Relaxed crystal structures

CoAs2 (Pbca), relaxed in r2SCAN:
{"group": "Pbca", "cell": {"a": 5.855, "b": 5.884, "c": 10.614}, "sites": [["Co", "8c", -0.0032, 0.1138, 0.1138], ["As", "8c", 0.1414, 0.7568, 0.0758], ["As", "8c", 0.8745, 0.4918, 0.1769]]}

CoAs2 (P21/c), relaxed in r2SCAN:
{"group": "P2_1/c", "cell": {"a": 6.244, "b": 5.045, "c": 6.634, "beta": 118.15}, "sites": [["Co", "4e", 0.2299, 0.0017, 0.0032], ["As", "4e", 0.9315, 0.3197, 0.8604], ["As", "4e", 0.4346, 0.3026, 0.8717]]}

CoAs2 (Fdd2), relaxed in r2SCAN:
{"group": "Fdd2", "cell": {"a": 10.073, "b": 11.706, "c": 6.248}, "sites": [["Co", "8a", 0, 0, 0], ["Co", "8a", 0, 0, 0.4519], ["As", "16b", 0.0871, 0.1825, 0.4726], ["As", "16b", 0.1021, 0.184, 0.9792]]}

CoSi2 (I41/acd), relaxed in r2SCAN:
{"group": "I4_1/acd", "origin": 2, "cell": {"a": 5.326, "c": 20.673}, "sites": [["Co", "16d", 0, 0.25, 0.3157], ["Si", "16e", 0.2542, 0, 0.25], ["Si", "16f", 0.1593, 0.4093, 0.125]]}
